Relaxed point defects in Ba2YTaO6 (I4/m)

Each is one defect in a periodic cell, named by the atoms that it adds and removes. Nearby atoms may have rearranged, and its site needn't be the most stable one. Unless it was free, the lattice is the bulk crystal's, which may come from another functional.

One interstitial Cu atom (Ba12CuO36Ta6Y6, charge +1), loosely relaxed in r2SCAN:
61
Lattice="2.9826 -8.9477 -4.2403 8.9477 -2.9826 4.2403 -2.9826 -8.9477 4.2403" pbc="T T T"
Ba 2.947 -11.979 -2.129
O 2.942 -9.063 -2.004
Ba 2.981 -5.97 -2.048
O 7.676 -13.338 -0.052
O 7.463 -10.306 -0.098
O 4.448 -7.62 -0.097
O 1.663 -7.445 -0.063
Ta 3.009 -14.936 0.034
O 4.486 -13.629 -0.044
O 1.633 -13.458 -0.026
Y 5.94 -11.976 -0.031
O 4.305 -10.44 0.029
O 10.288 -10.439 0.05
O 1.454 -10.276 0.028
Ta 2.93 -8.957 -0.025
Ta 8.94 -8.96 -0.004
O 4.265 -4.514 0.044
O 1.456 -4.334 -0.02
Ta 2.961 -3.015 -0.001
Y -0.006 -0.062 0.019
O 1.505 -16.284 0.136
Ba 5.951 -9.013 1.66
O 8.882 -14.895 1.996
O 3.012 -14.82 2.016
O 8.833 -8.99 1.991
O 2.961 -8.91 1.98
O 2.917 -2.987 1.989
Ba 2.944 -17.926 2.056
Ba 5.954 -14.933 2.14
Ba 2.974 -11.93 2.12
Ba 8.933 -11.926 2.111
Ba -0.008 -8.972 2.143
Ba 2.953 -6 2.071
Ba 8.922 -6.022 2.139
O 6.033 -17.896 2.244
O 0.029 -11.966 2.244
O 5.98 -11.963 2.234
O 5.966 -6.028 2.248
O -0.032 -6.056 2.27
O 4.612 -16.423 4.199
Y 2.98 -14.876 4.242
Ta 6 -11.954 4.242
O 7.602 -10.797 4.248
O -1.324 -10.456 4.191
O 4.783 -10.284 4.187
Y 2.951 -8.961 4.232
Y 8.889 -9 4.247
Cu 5.754 -8.604 4.244
O 4.328 -7.16 4.231
Ta 5.924 -5.893 4.239
O 7.461 -4.673 4.228
O 7.434 -16.58 4.319
Y 8.926 -14.908 4.254
O 7.181 -13.522 4.298
O 4.387 -13.132 4.259
O 1.508 -10.647 4.254
O 1.294 -7.5 4.308
O 7.291 -7.448 4.314
O 5.936 -11.879 6.251
Ba 2.98 -11.9 6.354
Ba 5.991 -9.041 6.826

One interstitial Cu atom (Ba12CuO36Ta6Y6, charge +3), loosely relaxed in r2SCAN:
61
Lattice="2.9826 -8.9477 -4.2403 8.9477 -2.9826 4.2403 -2.9826 -8.9477 4.2403" pbc="T T T"
Ba 3.002 -5.957 -2.079
Ba 3.005 -11.932 -2.05
O 2.911 -9.005 -2.016
O 4.38 -10.365 -0.056
O 4.359 -7.529 -0.085
Ta 3.021 -14.889 0.033
O 7.451 -13.649 -0.019
O 4.377 -13.47 -0.027
Y 5.95 -11.954 -0.02
Y 0.008 -11.899 0.022
O 1.581 -10.381 0.034
O 7.557 -10.385 -0.021
Ta 2.937 -8.962 -0.031
Ta 8.944 -8.943 0.001
O 1.502 -7.586 -0.042
Y 0.068 -5.962 0.018
O 4.331 -4.435 -0.004
O 1.494 -4.326 0.019
Ta 2.98 -2.978 0.001
Y 0.019 -0.024 0.015
O 1.602 -16.324 0.084
O 1.579 -13.487 0.056
O 10.35 -10.367 0.05
Ba 5.932 -8.94 1.581
O 8.923 -14.913 1.981
O 3.046 -14.849 2.018
O 2.99 -8.896 1.974
O 8.901 -8.921 2
O 3.009 -2.979 1.996
Ba 2.957 -17.893 2.078
Ba 5.935 -14.972 2.137
Ba 2.952 -11.922 2.053
Ba 8.969 -11.863 2.108
Ba 2.98 -5.955 2.08
Ba 8.972 -6.011 2.122
O 6.005 -17.913 2.243
O -0.032 -11.924 2.247
Ba -0.004 -8.948 2.164
O 5.985 -11.918 2.26
O -0.009 -6.006 2.269
O 5.963 -6.019 2.253
Ba 8.972 -17.895 2.663
O 4.554 -16.469 4.193
Y 2.957 -14.879 4.227
Ta 5.968 -11.991 4.245
O 1.484 -10.577 4.223
O -1.353 -10.468 4.247
O 4.727 -10.289 4.219
O 7.219 -10.296 4.238
Y 2.91 -8.941 4.225
Cu 5.965 -8.942 4.242
O 4.708 -7.589 4.248
Ta 5.957 -5.894 4.238
O 7.43 -4.677 4.217
O 7.349 -16.449 4.263
O 4.495 -13.209 4.263
O 7.457 -13.184 4.262
O 7.201 -7.594 4.265
O 1.476 -7.318 4.284
O 5.959 -11.869 6.23
Ba 2.949 -11.875 6.358

One interstitial Cu atom (Ba12CuO36Ta6Y6, charge -1), loosely relaxed in r2SCAN:
61
Lattice="2.9826 -8.9477 -4.2403 8.9477 -2.9826 4.2403 -2.9826 -8.9477 4.2403" pbc="T T T"
Ba 2.94 -11.926 -2.147
O 3.007 -9.075 -1.989
O 7.51 -13.556 -0.056
O 1.564 -13.545 -0.135
O 1.643 -7.492 -0.113
Y 0.042 -5.956 -0.06
Ta 2.985 -14.91 0.005
O 4.362 -13.471 -0.044
Y 0.021 -11.919 -0.001
Y 5.988 -11.914 -0.024
Ta 2.996 -8.953 0.03
O 4.423 -7.567 -0.041
Y -0.024 -0.086 0.036
O 1.618 -16.369 0.069
O 4.398 -10.368 0.082
O 10.404 -10.361 0.07
O 1.557 -10.337 0.085
Y 5.944 -5.976 0.059
O 4.36 -4.424 0.099
O 1.546 -4.324 0.057
O 7.587 -10.408 0.185
Cu 7.762 -16.118 2.012
O 2.903 -14.798 1.999
O 9.186 -14.614 2.043
O 2.875 -8.942 1.994
O 9.013 -8.793 1.966
O 3.02 -2.859 1.998
Ba 3.006 -17.897 2.087
Ba 0.009 -14.927 2.095
Ba 5.605 -14.633 2.144
Ba 8.99 -11.968 2.095
Ba 6.048 -8.979 2.057
Ba 8.931 -5.96 2.147
Ba 2.935 -5.929 2.073
Ba 6.005 -3.047 2.125
O 0.055 -12.049 2.233
O 5.975 -11.959 2.235
Ba 2.977 -11.813 2.176
Ba 0.111 -8.988 2.163
O 0.073 -6.108 2.239
O 6.235 -5.864 2.192
O 5.753 -18.232 2.271
O 4.587 -7.345 3.342
O 7.413 -16.526 4.011
O 4.58 -16.487 4.125
O -1.345 -10.49 4.148
O 1.467 -10.521 4.139
Ta 5.971 -17.929 4.173
O 4.482 -13.246 4.203
Ta 0.047 -11.9 4.239
Ta 5.989 -11.939 4.232
O 7.473 -10.602 4.218
O 4.669 -10.444 4.221
Ta 5.876 -6.079 4.223
O 7.395 -4.603 4.199
O 7.304 -13.419 4.276
Y 3.197 -8.757 4.338
O 7.325 -7.461 4.337
O 1.449 -7.331 4.374
O 5.96 -11.961 6.237
Ba 6.28 -9.326 6.384

One interstitial Cu atom (Ba12CuO36Ta6Y6, atomic moments summing to 0.7 μB), loosely relaxed in r2SCAN:
61
Lattice="2.9826 -8.9477 -4.2403 8.9477 -2.9826 4.2403 -2.9826 -8.9477 4.2403" pbc="T T T"
Ba 2.969 -11.936 -2.136
O 3.018 -9.062 -1.992
O 1.572 -13.534 -0.144
O 7.542 -13.534 -0.054
O 1.639 -7.497 -0.115
Y 0.044 -5.953 -0.054
O 1.607 -16.357 0.043
Ta 2.983 -14.911 -0.011
O 4.374 -13.483 -0.049
Y 0.033 -11.918 0.022
Y 5.99 -11.914 -0.026
Ta 2.996 -8.955 0.018
O 4.425 -7.568 -0.005
Y 5.942 -5.972 0.031
Y -0.002 -0.064 0.029
O 4.392 -10.371 0.083
O 10.389 -10.366 0.068
O 1.556 -10.337 0.059
O 4.361 -4.426 0.107
O 1.548 -4.328 0.064
O 7.567 -10.38 0.164
O 2.904 -14.805 1.991
O 9.125 -14.668 1.999
O 2.889 -8.935 1.998
O 9.015 -8.79 1.964
O 3.015 -2.855 1.996
Ba 2.997 -17.897 2.097
Cu 7.794 -16.08 2.062
Ba 0.013 -14.927 2.094
Ba 5.602 -14.648 2.133
Ba 8.972 -11.952 2.099
Ba 2.974 -11.842 2.149
Ba 0.094 -8.988 2.144
Ba 6.011 -8.967 2.083
Ba 2.952 -5.961 2.095
O 0.045 -12.053 2.231
O 5.975 -11.962 2.229
O 0.071 -6.109 2.231
O 6.202 -5.898 2.197
O 5.796 -18.184 2.257
O 4.582 -7.351 3.61
O 7.417 -16.52 4.006
O 4.585 -16.473 4.127
O -1.341 -10.49 4.144
O 1.473 -10.534 4.133
Ta 5.965 -17.924 4.189
O 4.496 -13.266 4.199
Ta 0.036 -11.913 4.244
Ta 5.991 -11.943 4.221
O 7.463 -10.593 4.206
O 4.653 -10.462 4.223
Ta 5.952 -6.009 4.184
O 7.422 -4.599 4.17
O 7.319 -13.414 4.267
Y 3.096 -8.854 4.307
O 7.327 -7.45 4.354
O 1.438 -7.342 4.373
O 5.97 -11.958 6.229
Ba 3.019 -11.962 6.345
Ba 5.978 -14.905 6.36
Ba 6.265 -9.323 6.37

One interstitial Cu atom (Ba12CuO36Ta6Y6, charge +2, atomic moments summing to 0.9 μB), loosely relaxed in r2SCAN:
61
Lattice="2.9826 -8.9477 -4.2403 8.9477 -2.9826 4.2403 -2.9826 -8.9477 4.2403" pbc="T T T"
Ba 2.975 -11.957 -2.084
Ba 2.983 -5.966 -2.06
O 2.928 -9.054 -2.014
O 7.504 -13.579 -0.059
O 4.39 -7.576 -0.101
O 1.559 -7.528 -0.079
Ta 3.008 -14.911 0.033
O 1.603 -13.466 -0.004
O 4.422 -13.548 -0.037
Y 5.941 -11.97 -0.022
Y -0.008 -11.907 0.024
O 4.33 -10.411 0.007
O 7.515 -10.367 -0.038
O 1.509 -10.328 0.041
Ta 2.924 -8.966 -0.032
Ta 8.931 -8.956 0.001
Y 0.02 -5.97 0.015
O 4.291 -4.476 0.049
O 1.47 -4.32 0.008
Ta 2.967 -2.99 0.001
Y -0.005 -0.041 0.014
O 1.543 -16.301 0.102
O 10.32 -10.394 0.066
Ba 5.925 -8.945 1.607
O 8.885 -14.879 1.996
O 3.003 -14.824 2.016
O 2.955 -8.878 1.972
O 8.866 -8.935 1.995
O 2.946 -2.959 1.995
Ba 2.95 -17.912 2.06
Ba 5.955 -14.962 2.119
Ba 2.959 -11.92 2.087
Ba 8.926 -11.896 2.124
Ba -0.022 -8.947 2.147
Ba 2.973 -5.979 2.097
Ba 8.944 -6.01 2.129
O 6.016 -17.925 2.247
O 0.005 -11.969 2.248
O 5.997 -11.982 2.246
O 5.977 -6.035 2.243
O -0.003 -6.049 2.27
Ba 8.954 -17.91 2.637
O 4.56 -16.466 4.175
Y 2.955 -14.888 4.228
Ta 5.942 -11.985 4.243
O 1.481 -10.608 4.234
O -1.341 -10.453 4.194
O 4.638 -10.394 4.169
O 7.266 -10.402 4.237
Y 2.932 -8.959 4.227
Cu 5.951 -8.96 4.243
O 4.635 -7.514 4.247
Ta 5.955 -5.929 4.239
O 7.434 -4.683 4.225
O 7.366 -16.493 4.281
O 7.375 -13.283 4.301
O 4.464 -13.232 4.257
O 7.259 -7.521 4.314
O 1.393 -7.4 4.321
O 5.92 -11.879 6.239
Ba 2.953 -11.903 6.353
